Relaxed surfaces of Y2PtZn (P21/m)

Miller indices refer to the conventional cell with roughly a = 5.8 Å, b = 4.3 Å, c = 7.5 Å, beta = 110.7°. A slab's termination, or an adsorbate's site, needn't be the most stable one. Unless it was free, the lattice is the bulk crystal's, which may come from another functional.

A (100) slab (6 Pt, 12 Y and 6 Zn atoms), relaxed in r2SCAN:
24
Lattice="4.4773 0 0 0 7.5189 0 0 0 29.1534" pbc="T T F"
Y 1.119 2.485 7.808
Y 1.119 6.405 7.768
Zn 3.358 4.434 8.231
Pt 3.358 0.705 8.538
Pt 1.119 4.49 9.902
Zn 1.119 0.704 10.152
Y 3.358 6.29 10.618
Y 3.358 2.71 10.752
Y 1.119 4.754 13.018
Y 1.119 1.148 13.168
Zn 3.358 6.697 13.656
Pt 3.358 2.991 13.798
Pt 1.119 6.784 15.355
Zn 1.119 3.078 15.497
Y 3.358 1.108 15.986
Y 3.358 5.02 16.135
Y 1.119 7.064 18.401
Y 1.119 3.485 18.536
Zn 3.358 1.551 19.002
Pt 3.358 5.284 19.251
Pt 1.119 1.551 20.615
Zn 1.119 5.341 20.923
Y 3.358 7.29 21.345
Y 3.358 3.369 21.385
